Relaxed structures: Cmcm FeAl6(001) on P63/mmc MoS2(0001)

3 cells of FeAl6(001) on 8 of MoS2(0001), with [010] along [11-20]; the film is strained by −0.5% and −0.6% in the plane and +0.6% along its normal. The learned potential PET-MAD placed the film on the substrate, for up to three pairs of terminations. DFT then relaxed up to 6 Å on each side of the interface, with the rest of the substrate held and the rest of the film rigid, and the same atoms of each slab alone.

The interface (54 Al, 9 Fe, 32 Mo and 64 S atoms), relaxed in r2SCAN+rVV10:
159
Lattice="-6.3495 0 0 3.1748 -10.9977 0 0 0 50.4" pbc="T T F"
S -1.589 -10.08 7.2
S 1.586 -10.08 7.2
S -3.176 -7.33 7.2
S -0.001 -7.33 7.2
S -4.763 -4.581 7.2
S -1.589 -4.581 7.2
S -3.176 -1.832 7.2
S -0.001 -1.832 7.2
Mo -3.177 -9.164 8.756
Mo -0.002 -9.164 8.756
Mo -1.59 -6.415 8.756
Mo 1.585 -6.415 8.756
Mo -3.177 -3.666 8.756
Mo -0.002 -3.666 8.756
Mo -4.764 -0.916 8.756
Mo -1.59 -0.916 8.756
S -1.589 -10.079 10.312
S 1.585 -10.079 10.312
S -3.177 -7.33 10.312
S -0.002 -7.33 10.312
S -4.764 -4.58 10.312
S -1.589 -4.58 10.312
S -3.177 -1.831 10.312
S -0.002 -1.831 10.312
S -3.175 -9.165 13.361
S 0 -9.165 13.361
S -1.587 -6.415 13.361
S 1.587 -6.415 13.361
S -3.175 -3.666 13.361
S 0 -3.666 13.361
S -4.762 -0.916 13.361
S -1.587 -0.916 13.361
Mo -1.587 -10.081 14.917
Mo 1.587 -10.081 14.917
Mo -3.175 -7.332 14.917
Mo 0 -7.332 14.917
Mo -4.762 -4.582 14.917
Mo -1.587 -4.582 14.917
Mo -3.175 -1.833 14.917
Mo 0 -1.833 14.917
S -3.175 -9.165 16.473
S 0 -9.165 16.473
S -1.587 -6.415 16.473
S 1.587 -6.415 16.473
S -3.175 -3.666 16.473
S 0 -3.666 16.473
S -4.762 -0.916 16.473
S -1.587 -0.916 16.473
S -1.587 -10.081 19.563
S 1.587 -10.081 19.563
S -3.175 -7.332 19.563
S 0 -7.332 19.563
S -4.762 -4.582 19.563
S -1.587 -4.582 19.563
S -3.175 -1.833 19.563
S 0 -1.833 19.563
Mo -3.175 -9.165 21.118
Mo 0 -9.165 21.118
Mo -1.587 -6.415 21.118
Mo 1.587 -6.415 21.118
Mo -3.175 -3.666 21.118
Mo 0 -3.666 21.118
Mo -4.762 -0.916 21.118
Mo -1.587 -0.916 21.118
S -1.587 -10.081 22.674
S 1.587 -10.081 22.674
S -3.175 -7.332 22.674
S 0 -7.332 22.674
S -4.762 -4.582 22.674
S -1.587 -4.582 22.674
S -3.175 -1.833 22.674
S 0 -1.833 22.674
S -3.178 -9.157 25.707
S 0.014 -9.168 25.703
S -1.564 -6.414 25.676
S 1.607 -6.435 25.704
S -3.15 -3.676 25.703
S 0.01 -3.678 25.701
S -4.749 -0.936 25.7
S -1.571 -0.931 25.686
Mo -1.586 -10.09 27.22
Mo 1.591 -10.13 27.25
Mo -3.118 -7.31 27.254
Mo -0.016 -7.318 27.257
Mo -4.748 -4.593 27.25
Mo -1.564 -4.614 27.256
Mo -3.14 -1.835 27.259
Mo -0.005 -1.84 27.263
S -3.181 -9.173 28.828
S 0.003 -9.176 28.834
S 1.605 -6.416 28.812
S -3.18 -3.665 28.822
S 0.023 -3.675 28.827
S -4.751 -0.959 28.846
S -1.571 -0.935 28.842
S -1.531 -6.407 28.883
Al -1.644 -10.117 30.441
Al -0.455 -6.484 31.196
Al -3.578 -2.994 31.165
Al -2.757 -7.944 32.326
Al 0.433 -1.501 32.287
Al 0.461 -4.199 32.386
Al -2.801 -0.628 32.429
Al 0.389 -8.837 32.467
Al -2.714 -5.24 32.462
Fe -1.61 -10.224 32.634
Fe 1.504 -6.556 32.572
Fe -1.658 -2.888 32.59
Al 2.545 -10.237 33.379
Al -0.477 -6.556 33.824
Al -3.65 -2.887 33.82
Al 1.816 -7.858 34.632
Al -4.592 -5.274 34.64
Al -1.398 -4.163 34.648
Al -1.36 -1.58 34.628
Al -1.49 -8.936 34.661
Al -4.665 -0.512 34.659
Al 0.881 -10.22 35.451
Al -2.325 -6.54 35.517
Al -5.494 -2.892 35.519
Fe -1.137 -10.222 36.831
Al -3.229 -8.889 36.829
Al -0.068 -7.879 36.828
Fe -4.312 -6.556 36.831
Al -0.054 -5.223 36.829
Al -3.243 -4.213 36.828
Fe -1.137 -2.891 36.831
Al -3.229 -1.557 36.829
Al -0.068 -0.547 36.828
Al 0.869 -10.229 38.14
Al -2.306 -6.564 38.14
Al -5.48 -2.898 38.14
Al -1.406 -8.947 39.001
Al 1.76 -7.837 38.995
Al -4.58 -5.281 39.001
Al -1.415 -4.172 38.995
Al -1.406 -1.615 39.001
Al -4.59 -0.506 38.995
Al 2.668 -10.221 39.957
Al -0.507 -6.555 39.957
Al -3.681 -2.889 39.957
Fe -1.641 -10.226 41.127
Fe 1.534 -6.561 41.127
Fe -1.641 -2.895 41.127
Al 0.455 -8.876 41.176
Al -2.716 -7.904 41.188
Al -2.719 -5.21 41.176
Al 0.458 -4.238 41.188
Al -5.894 -1.544 41.176
Al -2.716 -0.572 41.188
Al 2.672 -10.226 42.678
Al -0.503 -6.56 42.678
Al -3.678 -2.894 42.678
Al -1.302 -8.961 43.344
Al 1.845 -7.843 43.348
Al -4.477 -5.295 43.344
Al -1.33 -4.177 43.348
Al -1.302 -1.629 43.344
Al -4.504 -0.511 43.348

The strained slab of Cmcm FeAl6(001) alone (54 Al and 9 Fe atoms), relaxed in r2SCAN+rVV10:
63
Lattice="-6.3495 0 0 3.1748 -10.9977 0 0 0 25.92" pbc="T T F"
Al -1.369 -9.159 6.557
Al -0.335 -6.746 7.104
Al -3.633 -2.932 7.177
Al 0.408 -4.275 8.322
Al 0.444 -1.556 8.255
Al -2.87 -7.913 8.408
Al -2.758 -5.225 8.41
Al -2.8 -0.645 8.446
Fe -1.599 -10.218 8.57
Al 0.495 -8.902 8.596
Fe 1.494 -6.552 8.631
Fe -1.68 -2.908 8.587
Al 2.595 -10.308 9.436
Al -0.54 -6.577 9.745
Al -3.677 -2.915 9.816
Al -1.4 -4.182 10.64
Al -1.387 -1.611 10.639
Al -4.642 -0.523 10.648
Al -1.498 -8.963 10.664
Al 1.79 -7.856 10.685
Al -4.642 -5.276 10.656
Al 0.863 -10.226 11.459
Al -2.335 -6.544 11.509
Al -5.494 -2.893 11.537
Fe -1.145 -10.23 12.842
Al -3.237 -8.896 12.841
Al -0.076 -7.886 12.839
Fe -4.32 -6.564 12.842
Al -0.062 -5.231 12.841
Al -3.251 -4.221 12.839
Fe -1.145 -2.898 12.842
Al -3.237 -1.565 12.841
Al -0.076 -0.555 12.839
Al 0.861 -10.237 14.151
Al -2.314 -6.571 14.151
Al -5.488 -2.905 14.151
Al -1.414 -8.954 15.013
Al 1.752 -7.845 15.007
Al -4.588 -5.288 15.013
Al -1.423 -4.179 15.007
Al -1.414 -1.623 15.013
Al -4.598 -0.513 15.007
Al 2.66 -10.229 15.968
Al -0.514 -6.563 15.968
Al -3.689 -2.897 15.968
Fe -1.649 -10.234 17.138
Fe 1.526 -6.568 17.138
Fe -1.649 -2.902 17.138
Al 0.447 -8.884 17.188
Al -2.724 -7.911 17.199
Al -2.727 -5.218 17.188
Al 0.45 -4.246 17.199
Al 0.447 -1.552 17.188
Al -2.724 -0.58 17.199
Al 2.664 -10.234 18.69
Al -0.511 -6.568 18.69
Al -3.686 -2.902 18.69
Al -1.31 -8.968 19.355
Al 1.837 -7.851 19.36
Al -4.485 -5.302 19.355
Al -1.338 -4.185 19.36
Al -1.31 -1.636 19.355
Al -4.512 -0.519 19.36

The interface (54 Al, 9 Fe, 32 Mo and 64 S atoms), relaxed in r2SCAN+rVV10:
159
Lattice="-6.3495 0 0 3.1748 -10.9977 0 0 0 50.4" pbc="T T F"
S -1.589 -10.08 7.291
S 1.586 -10.08 7.291
S -3.176 -7.33 7.291
S -0.001 -7.33 7.291
S -4.763 -4.581 7.291
S -1.589 -4.581 7.291
S -3.176 -1.832 7.291
S -0.001 -1.832 7.291
Mo -3.177 -9.164 8.847
Mo -0.002 -9.164 8.847
Mo -1.59 -6.415 8.847
Mo 1.585 -6.415 8.847
Mo -3.177 -3.666 8.847
Mo -0.002 -3.666 8.847
Mo -4.764 -0.916 8.847
Mo -1.59 -0.916 8.847
S -1.589 -10.079 10.402
S 1.585 -10.079 10.402
S -3.177 -7.33 10.402
S -0.002 -7.33 10.402
S -4.764 -4.58 10.402
S -1.589 -4.58 10.402
S -3.177 -1.831 10.402
S -0.002 -1.831 10.402
S -3.175 -9.165 13.452
S 0 -9.165 13.452
S -1.587 -6.415 13.452
S 1.587 -6.415 13.452
S -3.175 -3.666 13.452
S 0 -3.666 13.452
S -4.762 -0.916 13.452
S -1.587 -0.916 13.452
Mo -1.587 -10.081 15.008
Mo 1.587 -10.081 15.008
Mo -3.175 -7.332 15.008
Mo 0 -7.332 15.008
Mo -4.762 -4.582 15.008
Mo -1.587 -4.582 15.008
Mo -3.175 -1.833 15.008
Mo 0 -1.833 15.008
S -3.175 -9.165 16.564
S 0 -9.165 16.564
S -1.587 -6.415 16.564
S 1.587 -6.415 16.564
S -3.175 -3.666 16.564
S 0 -3.666 16.564
S -4.762 -0.916 16.564
S -1.587 -0.916 16.564
S -1.587 -10.081 19.653
S 1.587 -10.081 19.653
S -3.175 -7.332 19.653
S 0 -7.332 19.653
S -4.762 -4.582 19.653
S -1.587 -4.582 19.653
S -3.175 -1.833 19.653
S 0 -1.833 19.653
Mo -3.175 -9.165 21.209
Mo 0 -9.165 21.209
Mo -1.587 -6.415 21.209
Mo 1.587 -6.415 21.209
Mo -3.175 -3.666 21.209
Mo 0 -3.666 21.209
Mo -4.762 -0.916 21.209
Mo -1.587 -0.916 21.209
S -1.587 -10.081 22.765
S 1.587 -10.081 22.765
S -3.175 -7.332 22.765
S 0 -7.332 22.765
S -4.762 -4.582 22.765
S -1.587 -4.582 22.765
S -3.175 -1.833 22.765
S 0 -1.833 22.765
S -3.18 -9.164 25.793
S -0.009 -9.176 25.794
S -1.598 -6.423 25.785
S 1.583 -6.423 25.785
S -3.18 -3.667 25.77
S 0.002 -3.667 25.776
S -4.765 -0.906 25.795
S -1.585 -0.918 25.779
Mo 1.592 -10.089 27.344
Mo -3.19 -7.335 27.345
Mo -0.004 -7.328 27.342
Mo -4.761 -4.582 27.336
Mo -1.591 -4.577 27.325
Mo -3.171 -1.843 27.328
Mo -0.004 -1.841 27.337
Mo -1.605 -10.075 27.351
S -3.215 -9.153 28.944
S -0.001 -9.163 28.9
S -1.566 -6.384 28.912
S 1.572 -6.405 28.913
S -3.178 -3.663 28.901
S -0.006 -3.684 28.905
S -4.747 -0.955 28.918
S -1.592 -0.929 28.904
Al 2.12 -9.1 31.201
Al -1.156 -5.573 31.212
Al -4.406 -1.679 31.256
Al -0.04 -10.438 32.236
Al -3.291 -4.128 32.183
Al -0.17 -3.122 32.206
Al -0.046 -7.808 32.251
Al -3.342 -6.772 32.264
Al -0.228 -0.46 32.265
Al -2.347 -9.125 33.069
Al 0.786 -5.428 33.083
Al -2.416 -1.818 33.11
Fe -0.388 -9.127 34.449
Al -1.477 -6.798 34.438
Al -4.662 -0.444 34.448
Al 1.703 -10.465 34.514
Al 1.704 -7.77 34.503
Fe -3.573 -5.443 34.469
Al -1.478 -4.113 34.486
Al -4.661 -3.134 34.455
Fe -0.405 -1.794 34.48
Al -2.412 -9.122 35.725
Al 0.766 -5.458 35.742
Al -2.403 -1.795 35.761
Al -0.132 -10.402 36.644
Al -0.15 -7.831 36.644
Al -3.283 -6.735 36.64
Al -3.323 -4.164 36.645
Al -0.119 -3.076 36.643
Al -0.13 -0.501 36.648
Al 2.143 -9.106 37.538
Al -1.032 -5.44 37.538
Al -4.207 -1.774 37.538
Al -1.972 -10.451 38.822
Fe 0.133 -9.116 38.806
Al 1.203 -6.785 38.822
Fe -3.042 -5.45 38.806
Al -1.972 -3.12 38.822
Fe 0.133 -1.784 38.806
Al -1.972 -7.779 38.855
Al -5.147 -4.113 38.855
Al -1.972 -0.447 38.855
Al 2.121 -9.113 40.197
Al -1.054 -5.447 40.197
Al -4.229 -1.781 40.197
Al -0.176 -10.389 40.986
Al -0.166 -7.832 40.987
Al -3.351 -6.723 40.986
Al -3.341 -4.167 40.987
Al -0.176 -3.057 40.986
Al -0.166 -0.501 40.987
Al -2.467 -9.113 42.124
Al 0.708 -5.447 42.124
Al -2.467 -1.781 42.124
Fe -0.311 -9.111 42.984
Fe -3.486 -5.445 42.984
Fe -0.311 -1.779 42.984
Al 1.646 -7.661 43.248
Al -1.528 -3.995 43.248
Al -4.703 -0.33 43.248
Al 1.643 -10.565 43.256
Al -1.531 -6.9 43.256
Al -4.706 -3.234 43.256

The strained slab of Cmcm FeAl6(001) alone (54 Al and 9 Fe atoms), relaxed in r2SCAN+rVV10:
63
Lattice="-6.3495 0 0 3.1748 -10.9977 0 0 0 25.6" pbc="T T F"
Al -4.207 -1.78 6.492
Al 1.791 -9.236 7.302
Al -1.387 -5.319 7.31
Al -0.465 -10.505 7.828
Al -3.645 -4.056 7.821
Al -0.326 -7.758 7.89
Al -3.489 -6.806 7.891
Al 0.016 -3.077 7.888
Al 0.014 -0.486 7.889
Al -2.44 -1.786 8.626
Al -2.463 -9.089 8.866
Al 0.714 -5.478 8.862
Al 1.65 -10.494 10.04
Fe -0.41 -9.093 10.128
Fe -3.584 -5.469 10.124
Al -1.524 -4.066 10.052
Fe -0.474 -1.782 10.089
Al 1.68 -7.79 10.193
Al -1.497 -6.772 10.181
Al -4.693 -3.117 10.169
Al -4.697 -0.443 10.184
Al -2.493 -1.784 11.322
Al -2.397 -9.133 11.477
Al 0.776 -5.432 11.472
Al -0.112 -10.398 12.299
Al -0.16 -7.822 12.321
Al -3.311 -6.728 12.316
Al -3.315 -4.151 12.303
Al -0.185 -3.058 12.299
Al -0.212 -0.494 12.304
Al 2.112 -9.095 13.202
Al -1.062 -5.429 13.202
Al -4.237 -1.763 13.202
Al -2.002 -10.44 14.487
Fe 0.103 -9.104 14.47
Al -2.003 -7.768 14.519
Al 1.173 -6.774 14.487
Fe -3.072 -5.439 14.47
Al 1.172 -4.102 14.519
Al -2.002 -3.108 14.487
Fe 0.103 -1.773 14.47
Al -2.003 -0.436 14.519
Al 2.091 -9.102 15.862
Al -1.084 -5.436 15.862
Al -4.259 -1.77 15.862
Al -0.206 -10.377 16.651
Al -0.197 -7.821 16.651
Al -3.381 -6.711 16.651
Al -3.371 -4.155 16.651
Al -0.206 -3.046 16.651
Al -0.197 -0.489 16.651
Al -2.497 -9.101 17.788
Al 0.678 -5.435 17.788
Al -2.497 -1.77 17.788
Fe -0.341 -9.1 18.648
Fe -3.516 -5.434 18.648
Fe -0.341 -1.768 18.648
Al 1.613 -10.554 18.921
Al 1.616 -7.65 18.913
Al -1.562 -6.888 18.921
Al -1.559 -3.984 18.913
Al -4.736 -3.222 18.921
Al -4.733 -0.318 18.913

The interface (54 Al, 9 Fe, 32 Mo and 64 S atoms), relaxed in r2SCAN+rVV10:
159
Lattice="-6.3495 0 0 3.1748 -10.9977 0 0 0 50.4" pbc="T T F"
S -1.589 -10.08 7.221
S 1.586 -10.08 7.221
S -3.176 -7.33 7.221
S -0.001 -7.33 7.221
S -4.763 -4.581 7.221
S -1.589 -4.581 7.221
S -3.176 -1.832 7.221
S -0.001 -1.832 7.221
Mo -3.177 -9.164 8.777
Mo -0.002 -9.164 8.777
Mo -1.59 -6.415 8.777
Mo 1.585 -6.415 8.777
Mo -3.177 -3.666 8.777
Mo -0.002 -3.666 8.777
Mo -4.764 -0.916 8.777
Mo -1.59 -0.916 8.777
S -1.589 -10.079 10.332
S 1.585 -10.079 10.332
S -3.177 -7.33 10.332
S -0.002 -7.33 10.332
S -4.764 -4.58 10.332
S -1.589 -4.58 10.332
S -3.177 -1.831 10.332
S -0.002 -1.831 10.332
S -3.175 -9.165 13.382
S 0 -9.165 13.382
S -1.587 -6.415 13.382
S 1.587 -6.415 13.382
S -3.175 -3.666 13.382
S 0 -3.666 13.382
S -4.762 -0.916 13.382
S -1.587 -0.916 13.382
Mo -1.587 -10.081 14.938
Mo 1.587 -10.081 14.938
Mo -3.175 -7.332 14.938
Mo 0 -7.332 14.938
Mo -4.762 -4.582 14.938
Mo -1.587 -4.582 14.938
Mo -3.175 -1.833 14.938
Mo 0 -1.833 14.938
S -3.175 -9.165 16.493
S 0 -9.165 16.493
S -1.587 -6.415 16.493
S 1.587 -6.415 16.493
S -3.175 -3.666 16.493
S 0 -3.666 16.493
S -4.762 -0.916 16.493
S -1.587 -0.916 16.493
S -1.587 -10.081 19.583
S 1.587 -10.081 19.583
S -3.175 -7.332 19.583
S 0 -7.332 19.583
S -4.762 -4.582 19.583
S -1.587 -4.582 19.583
S -3.175 -1.833 19.583
S 0 -1.833 19.583
Mo -3.175 -9.165 21.139
Mo 0 -9.165 21.139
Mo -1.587 -6.415 21.139
Mo 1.587 -6.415 21.139
Mo -3.175 -3.666 21.139
Mo 0 -3.666 21.139
Mo -4.762 -0.916 21.139
Mo -1.587 -0.916 21.139
S -1.587 -10.081 22.694
S 1.587 -10.081 22.694
S -3.175 -7.332 22.694
S 0 -7.332 22.694
S -4.762 -4.582 22.694
S -1.587 -4.582 22.694
S -3.175 -1.833 22.694
S 0 -1.833 22.694
S -3.172 -9.159 25.703
S 0.006 -9.156 25.707
S -1.576 -6.399 25.71
S 1.592 -6.401 25.7
S -3.171 -3.639 25.71
S -0.009 -3.645 25.707
S -4.761 -0.906 25.716
S -1.585 -0.9 25.706
Mo -4.765 -4.562 27.247
Mo -1.584 -10.069 27.266
Mo 1.592 -10.075 27.255
Mo -3.169 -7.322 27.253
Mo 0.012 -7.325 27.256
Mo -1.589 -4.565 27.265
Mo -3.166 -1.805 27.269
Mo -0.006 -1.813 27.271
S -3.165 -9.149 28.825
S -0.01 -9.15 28.845
S -1.58 -6.429 28.827
S 1.611 -6.375 28.834
S -3.207 -3.645 28.834
S 0.005 -3.649 28.835
S -4.77 -0.899 28.844
S -1.565 -0.905 28.876
Al -1.241 -6.889 31.22
Al -4.202 -6.075 31.237
Al -0.681 -9.482 31.327
Al -3.894 -3.469 31.307
Al 1.965 -10.706 31.371
Al -1.223 -2.364 31.382
Al -0.149 -4.66 31.946
Al -3.348 -8.41 31.953
Al -3.454 -0.997 32.034
Al -2.387 -10.647 33.322
Al 0.783 -7.009 33.341
Al -5.567 -2.387 33.309
Fe -1.301 -8.341 33.448
Al -2.382 -6.026 33.446
Fe -4.474 -4.7 33.437
Fe -1.302 -1.014 33.486
Al 0.789 -9.684 33.582
Al -2.387 -3.347 33.562
Al -0.158 -4.705 34.643
Al -3.337 -8.327 34.652
Al -3.309 -1.02 34.725
Al 2.171 -10.739 35.613
Al -1.121 -9.641 35.61
Al -1.046 -7.071 35.598
Al -4.263 -5.983 35.6
Al -4.276 -3.409 35.601
Al -1.023 -2.313 35.615
Al 1.199 -8.366 36.481
Al -1.976 -4.7 36.481
Al -5.151 -1.034 36.481
Al 0.278 -10.691 37.792
Al -2.911 -9.681 37.79
Fe -0.805 -8.358 37.794
Al -2.897 -7.025 37.792
Al 0.264 -6.015 37.79
Fe -3.98 -4.693 37.794
Al 0.278 -3.359 37.792
Al -2.911 -2.349 37.79
Fe -0.805 -1.027 37.794
Al 1.179 -8.359 39.105
Al -1.996 -4.693 39.105
Al -5.17 -1.027 39.105
Al 2.122 -10.73 39.969
Al -1.078 -9.642 39.96
Al -1.053 -7.064 39.969
Al -4.253 -5.976 39.96
Al -4.227 -3.398 39.969
Al -1.078 -2.31 39.96
Al -3.302 -8.344 40.809
Al -0.127 -4.678 40.809
Al -3.302 -1.012 40.809
Fe -1.301 -8.35 42.022
Fe -4.476 -4.684 42.022
Fe -1.301 -1.018 42.022
Al -2.34 -10.675 42.244
Al 0.837 -9.684 42.226
Al 0.835 -7.009 42.244
Al -2.337 -6.018 42.226
Al -2.34 -3.343 42.244
Al -5.512 -2.352 42.226
Al -3.251 -8.346 43.428
Al -0.076 -4.68 43.428
Al -3.251 -1.014 43.428

The strained slab of Cmcm FeAl6(001) alone (54 Al and 9 Fe atoms), relaxed in r2SCAN+rVV10:
63
Lattice="-6.3495 0 0 3.1748 -10.9977 0 0 0 25.6" pbc="T T F"
Al -1.185 -9.782 6.639
Al -4.359 -6.116 6.64
Al -1.185 -2.45 6.639
Al 2.354 -10.924 6.743
Al -0.821 -7.258 6.744
Al -3.997 -3.592 6.743
Al -3.347 -8.408 7.383
Al -0.173 -4.742 7.383
Al -3.347 -1.076 7.382
Al 0.77 -9.775 8.754
Al -2.405 -6.109 8.755
Al -5.58 -2.443 8.754
Al -2.386 -10.727 8.953
Fe -1.312 -8.416 8.963
Al 0.789 -7.061 8.953
Fe -4.486 -4.75 8.963
Al -2.386 -3.395 8.953
Fe -1.312 -1.084 8.963
Al -3.361 -8.407 10.118
Al -0.186 -4.741 10.118
Al -3.361 -1.075 10.118
Al 2.042 -10.762 11.078
Al -1.026 -9.665 11.075
Al -1.133 -7.096 11.078
Al -4.201 -5.998 11.075
Al -4.307 -3.43 11.078
Al -1.026 -2.333 11.075
Al 1.198 -8.366 11.955
Al -1.976 -4.7 11.955
Al -5.151 -1.034 11.955
Al 0.277 -10.691 13.266
Al -2.911 -9.681 13.264
Fe -0.806 -8.358 13.267
Al -2.898 -7.025 13.266
Al 0.264 -6.015 13.264
Fe -3.981 -4.692 13.267
Al 0.277 -3.359 13.266
Al -2.911 -2.349 13.264
Fe -0.806 -1.026 13.267
Al 1.179 -8.359 14.579
Al -1.996 -4.693 14.579
Al -5.171 -1.027 14.579
Al 2.122 -10.73 15.442
Al -1.079 -9.641 15.434
Al -1.053 -7.064 15.442
Al -4.253 -5.975 15.434
Al -4.228 -3.398 15.442
Al -1.079 -2.309 15.434
Al -3.303 -8.343 16.282
Al -0.128 -4.677 16.282
Al -3.303 -1.012 16.282
Fe -1.301 -8.35 17.496
Fe -4.476 -4.684 17.496
Fe -1.301 -1.018 17.496
Al -2.34 -10.674 17.718
Al 0.837 -9.684 17.7
Al 0.835 -7.008 17.718
Al -2.338 -6.018 17.7
Al -2.34 -3.342 17.718
Al -5.513 -2.352 17.7
Al -3.251 -8.345 18.901
Al -0.076 -4.679 18.901
Al -3.251 -1.014 18.901
